Relaxed structures: amorphous Si50K30P14Ge6 oxide

A learned potential made each cell by melting and quenching, and DFT then relaxed it at 0 K.

A cell of the glass, with its volume free (Ge2K11O60P5Si19), relaxed in r2SCAN+rVV10:
97
Lattice="11.5437 0 0 0 11.5437 0 0 0 11.5437" pbc="T T T"
Ge 10.925 9.522 0.118
O 4.452 0.147 0.28
O 4.651 3.372 0.427
O 7.248 2.349 0.563
O 7.134 9.019 0.748
O 9.151 4.315 0.847
O 9.716 1.613 0.868
O 0.481 6.972 0.897
K 1.804 0.537 0.981
O 0.844 9.406 1.089
P 8.156 10.025 1.136
Si 8.702 2.864 1.194
O 9.589 9.245 1.235
O 2.872 4.81 1.406
P 4.281 4.431 1.474
O 5.417 5.561 1.462
O 2.783 7.945 1.646
P 1.302 7.958 1.67
K 9.638 6.589 2.081
K 4.891 9.524 2.095
O 7.976 10.853 2.353
K 5.993 1.105 2.782
O 8.41 2.664 2.826
O 4.764 3.928 2.947
Si 5.785 5.272 3.069
O 0.753 7.965 3.178
O 1.126 1.26 3.286
O 7.285 4.943 3.458
K 1.327 3.908 3.605
Si 8.499 3.917 3.834
O 5.252 6.485 3.917
O 9.926 4.698 3.95
K 10.023 0.738 4.155
O 2.945 11.04 4.243
O 2.648 6.615 4.507
Si 1.847 0.735 4.576
Si 1.372 7.628 4.664
O 5.706 10.897 4.696
O 4.255 8.681 4.758
Si 4.159 7.079 4.949
O 2.747 1.972 5.235
Si 3.224 9.839 5.293
O 8.552 3.42 5.392
O 1.835 8.957 5.441
O 7.618 0.801 5.534
O 0.26 6.827 5.501
Si 10.085 4.098 5.616
O 0.898 0.084 5.703
O 11.426 3.328 5.723
O 7.748 9.828 5.728
P 6.81 11.104 5.67
O 9.452 7.971 5.789
O 10.387 10.44 6.046
O 4.058 3.94 6.402
O 4.522 6.544 6.404
Si 10.472 6.907 6.424
Si 9.179 9.473 6.39
O 9.862 5.442 6.511
Si 3.378 2.481 6.623
O 3.663 10.351 6.755
O 4.481 1.373 7.106
Si 0.114 11.205 7.096
O 6.213 11.01 7.175
Si 4.15 5.279 7.397
K 7.209 2.577 7.503
Si 4.651 11.358 7.529
O 10.57 0.801 7.589
O 2.332 2.649 7.847
K 0.658 4.629 7.919
O 10.862 7.293 7.973
O 9.125 9.263 8.049
O 1.455 0.2 8.084
O 0.154 9.798 8.054
O 9.749 3.32 8.192
O 5.595 4.96 8.171
O 2.928 5.568 8.311
Si 10.607 8.79 8.611
Si 10.378 1.969 8.681
Si 1.715 1.538 8.882
O 7.459 6.454 9.022
O 4.518 11.127 9.126
O 0.318 2.186 9.447
P 6.249 5.684 9.422
K 6.675 8.987 9.611
O 9.358 1.299 9.816
O 5.443 1.834 9.902
K 9.535 5.265 9.959
O 2.793 1.334 10.093
O 6.828 4.363 10.196
O 5.231 6.385 10.243
O 10.645 8.563 10.229
Si 4.297 0.674 10.354
K 2.724 6.528 10.687
Ge 6.104 2.994 10.99
Si 9.61 0.554 11.198
O 10.996 11.216 11.216
O 8.415 10.977 11.401

A cell of the glass, with its volume free (Ge2K12O63P6Si19), relaxed in r2SCAN+rVV10:
102
Lattice="11.8239 0 0 0 11.8239 0 0 0 11.8239" pbc="T T T"
O 7.796 5.612 0.004
O 7.233 8.355 0.021
Ge 10.632 0.173 0.327
O 11.568 6.31 0.259
K 1.44 3.624 0.834
Si 7.747 7.112 0.787
Si 10.826 7.686 0.883
O 9.337 7.246 1.327
O 3.605 1.356 1.608
O 5.622 3.944 1.623
O 10.698 11.332 1.862
O 6.835 6.626 2.047
O 11.711 8.146 2.141
O 8.015 3.228 2.363
P 6.555 3.342 2.597
K 1.309 11.762 2.589
O 10.964 3.007 2.659
Si 4.641 1.06 2.841
O 5.267 8.704 2.845
O 5.046 11.326 2.779
O 6.046 1.842 2.897
K 9.482 5.122 3.234
Si 6.244 7.474 3.273
K 9.001 0.884 3.451
O 1.428 3.129 3.501
Si 11.596 8.556 3.707
Si 4.882 10.021 3.728
P 11.736 2.718 3.895
O 7.565 8.142 3.903
O 3.805 4.354 3.967
O 10.083 9.062 3.98
O 3.721 1.457 4.145
O 6.412 4.024 4.076
O 3.321 9.987 4.069
O 5.431 6.478 4.249
O 0.811 9.679 4.212
O 11.757 1.345 4.47
Ge 2.886 2.967 4.465
O 0.144 7.178 4.52
Si 5.17 4.936 4.648
Si 8.81 8.525 4.818
O 11.299 3.786 5.006
O 5.837 10.111 5.008
Si 2.18 9.695 5.2
O 9.366 7.14 5.453
O 2.383 8.096 5.601
O 7.466 0.346 5.674
Si 1.211 7.005 5.729
O 1.8 5.512 5.779
O 8.316 9.619 5.886
Si 7.054 10.698 5.937
O 2.418 2.964 6.146
O 5.053 4.759 6.233
O 2.121 10.696 6.385
Si 10.829 3.692 6.614
O 9.777 4.959 6.789
K -0.001 0.226 6.938
Si 1.882 4.323 6.904
Si 9.112 6.416 6.868
O 10.158 2.358 7.043
K 7.463 2.573 6.961
O 7.509 6.422 7.048
O 0.491 7.305 7.161
O 5.429 8.018 7.183
O 0.381 4.089 7.459
O 6.44 10.42 7.479
Si 4.669 4.523 7.829
K 3.582 0.592 8.035
O 3.01 4.747 7.979
O 9.834 7.317 8.029
P 5.668 9.23 8.121
O 5.216 3.153 8.337
Si 6.506 6.882 8.268
Si 11.373 7.585 8.421
O 5.247 5.884 8.578
K 2.928 7.611 8.735
O 4.522 9.749 8.903
O 6.707 8.416 9.015
O 11.578 9.048 9.058
O 1.248 0.903 9.243
O 7.562 6.228 9.473
K 10.448 2.264 9.628
O 0.1 6.511 9.566
O 8.358 3.889 10.046
K 8.593 9.831 10.239
P 8.3 5.312 10.404
O 9.766 5.964 10.431
Si 0.377 9.279 10.61
Si 1.147 0.458 10.728
O 11.694 4.258 10.676
P 11.281 5.653 10.693
O 1.777 8.654 10.848
K 5.978 3.035 10.91
O 0.231 10.882 10.924
O 9.383 0.332 11.044
O 3.335 2.444 11.205
O 5.029 0.514 11.521
O 10.881 8.733 11.494
O 2.554 0.085 11.569
K 4.743 9.597 11.662
P 3.718 1.149 11.821
O 0.216 1.319 11.797

A cell of the glass, with its volume free (Ge3K11O62P5Si19), relaxed in r2SCAN+rVV10:
100
Lattice="11.7615 0 0 0 11.7615 0 0 0 11.7615" pbc="T T T"
O 0.422 3.918 0.11
O 10.012 5.563 0.141
P 2.329 6.645 0.095
O 9.731 9.638 0.24
Si 11.486 5.331 0.545
O 0.44 10.769 0.479
O 2.744 7.944 0.637
O 5.188 10.998 0.617
Ge 9.423 1.002 0.735
Si 0.187 2.505 0.905
O 5.099 4.424 0.934
O 2.738 5.405 1.035
Si 10.846 10.275 1.234
O 1.435 1.688 1.318
O 7.42 10.09 1.409
O 8.388 2.242 1.462
K 3.922 1.403 1.618
O 5.293 8.774 1.727
P 5.866 10.303 1.731
P 4.078 5.028 1.782
O 10.102 11.585 1.914
O 7.002 6.806 2.134
O 10.978 2.945 2.206
O 0.04 5.551 2.159
O 11.393 9.203 2.306
Ge 9.313 3.339 2.494
O 4.424 6.383 2.473
Si 5.641 7.482 2.634
O 8.709 4.95 2.665
O 9.385 7.603 2.811
O 3.641 4.055 2.923
Si 8.294 6.446 3.062
O 5.753 10.826 3.126
K 2.284 8.414 3.153
Si 10.585 8.454 3.537
Si 0.137 5.732 3.732
O 9.137 2.725 4.137
O 11.574 7.271 4.107
K 8.227 10.998 4.136
O 1.71 5.622 4.186
O 5.627 7.852 4.193
Ge 2.796 4.312 4.474
O 10.93 4.722 4.583
O 7.834 6.565 4.633
O 10.254 9.489 4.662
O 1.88 2.885 4.861
Si 10.085 3.456 5.222
Si 6.767 7.611 5.387
K 4.676 9.988 5.544
K 0.617 11.091 5.514
O 3.991 4.622 5.677
O 2.419 8.584 5.669
O 11.185 2.349 5.756
O 3.363 0.271 5.923
O 7.381 8.98 5.869
Si 0.926 2.781 6.182
O 9.164 3.922 6.425
K 9.769 7.539 6.412
O 5.992 6.832 6.576
O 0.624 6.808 6.817
O 0.858 4.208 6.912
Si 1.712 8.058 6.952
Si 3.106 1.178 7.149
O 1.51 1.678 7.2
Si 4.352 4.1 7.197
O 4.008 2.534 7.335
O 5.889 4.42 7.542
O 0.78 9.318 7.522
Si 0.296 5.499 7.72
O 8.068 5.85 7.824
Si 9.063 4.553 7.939
Si 6.423 5.972 7.905
O 10.514 5.359 8.063
K 8.173 10.208 8.118
O 10.891 11.091 8.105
O 2.712 7.546 8.188
O 3.489 4.952 8.27
P 11.396 9.741 8.514
O 3.261 0.33 8.593
O 10.374 8.667 8.663
Si 2.681 6.127 8.979
K 10.833 1.884 9.055
O 8.769 3.511 9.056
O 1.144 5.618 9.081
O 5.948 6.497 9.302
O 0.454 9.849 9.874
P 2.894 0.591 10.076
O 1.28 0.705 10.142
K 8.871 7.146 10.323
K 6.586 3.867 10.545
O 3.117 6.346 10.542
O 7.492 9.468 10.503
K 4.947 8.692 10.568
O 3.692 1.623 10.723
Si 1.141 10.936 10.832
O 2.816 10.89 10.763
O 8.43 0.075 11.402
O 10.807 1.688 11.696
O 0.832 6.465 11.662
Si 8.196 10.207 11.679

A cell of the glass, with its volume free (Ge2K11O60P5Si19), relaxed in r2SCAN+rVV10:
97
Lattice="11.7897 0 0 0 11.7897 0 0 0 11.7897" pbc="T T T"
O 1.584 8.813 0.009
K 2.817 0.069 0.165
Si 0.137 9.471 0.275
O 11.103 1.707 0.37
O 3.336 4.913 0.472
O 0.296 11.056 0.535
Si 3.016 8.512 0.756
Si 3.888 6.318 1.033
K 0.558 5.497 1.145
Si 11.333 0.467 1.333
O 7.874 1.236 1.3
O 3.777 9.768 1.276
Ge 3.794 3.441 1.398
Si 8.328 6.422 1.507
O 11.169 8.768 1.485
O 7.599 7.858 1.588
O 5.571 3.511 1.763
O 5.299 6.138 1.798
O 2.568 2.171 1.907
O 2.801 7.255 1.874
O 9.854 6.572 2.043
O 7.627 10.489 2.034
O 9.999 11.684 1.995
Si 8.417 0.088 2.293
O 7.65 5.247 2.42
O 0.611 0.859 2.506
Si 6.081 4.87 2.496
Si 10.536 7.907 2.706
O 0.488 3.38 2.827
P 1.357 2.192 2.887
O 3.377 4.349 3.005
Ge 7.689 8.98 2.996
O 9.414 8.777 3.483
O 11.735 7.34 3.603
O 8.185 0.492 3.833
K 3.862 8.881 4.045
O 5.723 4.8 4.087
O 6.554 8.669 4.187
O 1.872 1.787 4.286
Si 4.169 4.405 4.414
K 10.708 3.875 4.985
O 10.274 1.082 5.148
P 8.783 1.167 5.143
Si 0.52 7.632 5.132
O 4.082 2.961 5.176
O 1.431 8.896 5.227
O 8.129 2.48 5.349
O 3.621 5.551 5.422
Si 2.594 2.396 5.668
O 1.095 6.208 5.669
K 6.915 6.564 5.803
K 0.684 11.379 5.809
O 1.743 3.765 5.986
O 10.864 7.681 5.959
O 8.186 0.122 6.238
Si 2.26 5.309 6.359
O 2.613 1.305 6.767
O 10.085 10.063 6.834
K 5.941 2.147 7.093
Si 10.128 8.457 7.103
O 9.714 4.563 7.274
O 8.61 7.947 7.394
Si 8.966 11.105 7.411
O 7.144 4.609 7.561
O 2.503 5.449 7.901
P 8.493 4.227 8.055
O 9.789 0.361 8.327
O 7.895 10.27 8.297
O 8.456 2.65 8.41
O 10.934 8.188 8.539
Si 7.773 8.654 8.652
K 0.019 5.345 8.827
K 2.343 2.814 8.937
O 6.381 8.104 9.027
Si 9.439 1.636 9.239
K 4.918 5.816 9.173
O 8.719 4.869 9.501
O 5.218 3.141 9.646
O 10.796 2.4 9.657
O 4.093 0.861 9.819
O 8.883 8.459 9.939
P 10.399 8.152 10.017
P 4.845 1.964 10.487
O 8.658 1.117 10.564
O 10.808 6.923 10.714
O 11.03 9.417 10.69
O 0.945 3.591 11.023
Si 11.319 2.963 11.131
Si 8.735 4.558 11.086
O 6.125 1.28 11.164
O 7.698 3.385 11.492
K 6.108 9.351 11.506
Si 7.594 1.782 11.603
O 10.198 4.091 11.589
O 3.972 7.461 11.616
O 3.986 2.379 11.738
O 8.258 5.928 11.772

A cell of the glass, with its volume free (Ge2K12O63P6Si19), relaxed in r2SCAN+rVV10:
102
Lattice="11.8015 0 0 0 11.8015 0 0 0 11.8015" pbc="T T T"
O 3.01 0.241 0.065
Si 11.598 5.566 0.132
O 5.85 5.314 0.225
O 3.57 6.585 0.207
O 10.777 4.208 0.395
Si 5.172 6.789 0.433
O 0.295 11.157 0.462
P 5.336 3.781 0.574
Ge 1.381 0.797 0.668
O 3.849 3.818 0.704
P 3.557 10.812 0.92
K 7.422 0.03 0.982
O 8.424 3.112 1.048
O 7.386 8.936 1.117
O 5.014 10.897 1.145
O 9.963 7.996 1.24
O 0.192 6.407 1.478
O 5.359 7.472 1.903
O 5.988 3.607 2.002
O 1.207 1.652 2.082
O 2.665 10.68 2.115
Si 10.856 7.209 2.347
Si 7.492 3.037 2.413
K 2.431 8.087 2.436
Si 6.783 8.153 2.377
O 7.641 6.843 2.846
O 7.449 1.661 3.139
O 10.061 6.031 3.097
K 2.637 3.535 3.16
O 8.101 4.243 3.332
O 11.504 8.309 3.315
O 6.931 9.348 3.506
Si 8.564 5.746 3.609
K 4.997 11.398 3.969
K 1.321 11.652 4.108
O 4.092 8.901 4.242
O 9.224 8.528 4.607
Si 10.862 8.791 4.784
Si 7.665 8.888 4.875
O 3.224 1.469 5.002
O 0.956 5.508 5.032
O 4.154 6.255 4.963
O 8.549 5.774 5.247
O 6.73 7.59 5.235
O 11.226 10.235 5.229
Si 3.688 7.843 5.297
O 4.47 3.582 5.419
O 2.025 7.759 5.385
K 7.479 2.715 5.723
O 11.38 7.555 5.76
Si 4.653 5.083 5.939
P 0.946 6.718 5.912
P 4.017 2.079 6.137
Si 7.368 6.421 6.132
O 7.579 9.775 6.223
O 5.339 1.396 6.426
O 6.222 5.306 6.399
O 4.201 8.148 6.819
K 1.018 3.865 7.24
K 10.088 11.426 7.193
O 3.754 5.278 7.314
O 3.212 2.441 7.362
O 1.086 6.477 7.385
O 7.917 7.218 7.439
Si 7.771 8.909 7.67
O 9.659 4.423 8.032
O 8.696 2.046 8.274
K 10.571 7.165 8.288
Si 4.804 8.334 8.267
O 6.258 9.004 8.298
O 9.033 9.442 8.386
P 4.372 5.353 8.724
K 6.603 0.252 8.812
P 9.513 3.173 8.82
O 4.944 6.796 8.892
O 5.361 4.321 9.029
O 10.999 2.586 9.145
O 3.843 9.218 9.205
O 3.133 5.284 9.665
O 11.073 11.786 9.705
K 7.458 5.64 9.774
O 1.467 10.139 9.809
K 3.62 2.325 10.062
Si 11.307 1.476 10.325
O 9.011 3.596 10.294
O 2.017 7.653 10.33
Si 2.656 9.155 10.284
O 10.828 9.088 10.75
O 7.043 10.293 10.665
Ge 11.799 10.505 10.682
O 8.435 7.916 10.842
O 0.996 1.673 10.896
Si 2.496 6.204 10.858
O 10.64 6.511 10.999
O 1.227 5.295 11.248
O 5.876 7.782 11.16
Si 7.127 8.883 11.298
O 5.942 2.829 11.408
Si 9.931 7.938 11.427
O 10.223 1.707 11.523
Si 9.585 3.176 11.788
O 3.215 9.539 11.765

A cell of the glass, with its volume free (Ge3K11O62P5Si19), relaxed in r2SCAN+rVV10:
100
Lattice="11.4742 0 0 0 11.4742 0 0 0 11.4742" pbc="T T T"
O 9.188 3.844 0.216
O 2.939 7.861 0.151
Si 2.303 9.356 0.3
Ge 10.058 2.255 0.427
O 6.984 0.822 0.507
O 0.721 9.291 0.502
O 0.215 2.587 0.646
O 4.998 6.562 0.728
O 9.768 8.48 0.902
P 3.634 6.873 1.222
O 8.883 10.615 1.331
O 2.641 5.795 1.501
O 3.011 10.111 1.548
Si 8.088 0.471 1.681
O 9.092 1.741 1.812
K 2.599 2.211 1.768
O 4.857 3.617 2.204
K 7.824 6.281 2.305
Si 9.423 9.265 2.366
K 0.401 4.665 2.52
O 3.698 7.826 2.541
Si 3.884 9.448 2.74
O 5.426 9.862 2.654
O 7.866 9.064 2.99
O 7.282 0.218 3.089
O 9.995 7.864 3.208
O 10.354 10.351 3.258
O 7.06 3.776 3.531
P 5.584 3.95 3.451
Si 6.799 10.169 3.464
O 5.309 5.543 3.783
O 3.266 10 4.116
O 2.24 3.733 4.153
O 3.233 1.252 4.301
K 2.577 6.332 4.508
O 1.015 11.324 4.515
O 0.043 6.135 4.573
Si 10.745 7.503 4.608
Si 11.202 10.333 4.622
O 4.891 3.23 4.68
Si 2.599 11.326 4.792
Si 3.283 2.819 4.875
O 0.281 8.831 4.929
K 8.008 1.899 5.143
Si 5.863 6.375 5.065
O 7.434 6.569 5.148
O 5.113 7.834 5.141
O 6.589 10.19 5.076
O 10.236 10.906 5.831
O 9.731 7.685 5.878
Ge 5.991 8.977 6.194
O 2.969 11.169 6.35
O 5.206 5.56 6.352
O 3.1 2.81 6.497
K 0.133 4.181 6.548
O 10.314 1.792 6.665
Ge 8.417 7.009 6.752
O 5.393 0.912 6.974
P 10.573 0.383 7.081
O 8.277 5.215 7.123
O 7.146 8.197 7.223
O 4.968 9.808 7.314
Si 4.254 11.247 7.304
O 6.861 3.006 7.478
K 1.355 8.902 7.722
O 0.408 11.445 7.666
P 4.784 5.88 7.82
Si 3.129 3.372 8.014
O 3.522 5.025 8.028
Si 5.784 1.973 8.139
Si 7.34 4.415 8.115
O 0.282 6.387 8.076
O 9.429 11.436 8.135
O 4.537 7.279 8.176
O 9.135 7.263 8.445
O 6 5.271 8.635
O 3.692 0.16 8.742
O 4.525 2.818 8.678
O 1.802 3.271 8.805
Si 10.543 6.706 9.008
O 6.45 1.331 9.463
O 8.051 4.017 9.533
Si 9.389 11.262 9.758
K 1.068 1.17 9.917
O 10.168 5.28 9.902
K 6.542 7.987 10.053
O 7.887 10.702 10.058
O 11.085 7.663 10.241
K 1.567 5.341 10.33
O 10.459 10.174 10.269
Si 3.839 11.373 10.349
O 9.672 1.229 10.478
O 2.681 10.191 10.457
Si 6.644 0.139 10.555
P 8.846 4.87 10.598
O 5.328 10.665 10.579
O 8.022 5.972 11.129
O 3.617 1.195 11.178
Si 10.798 8.901 11.229
K 5.473 3.533 11.273
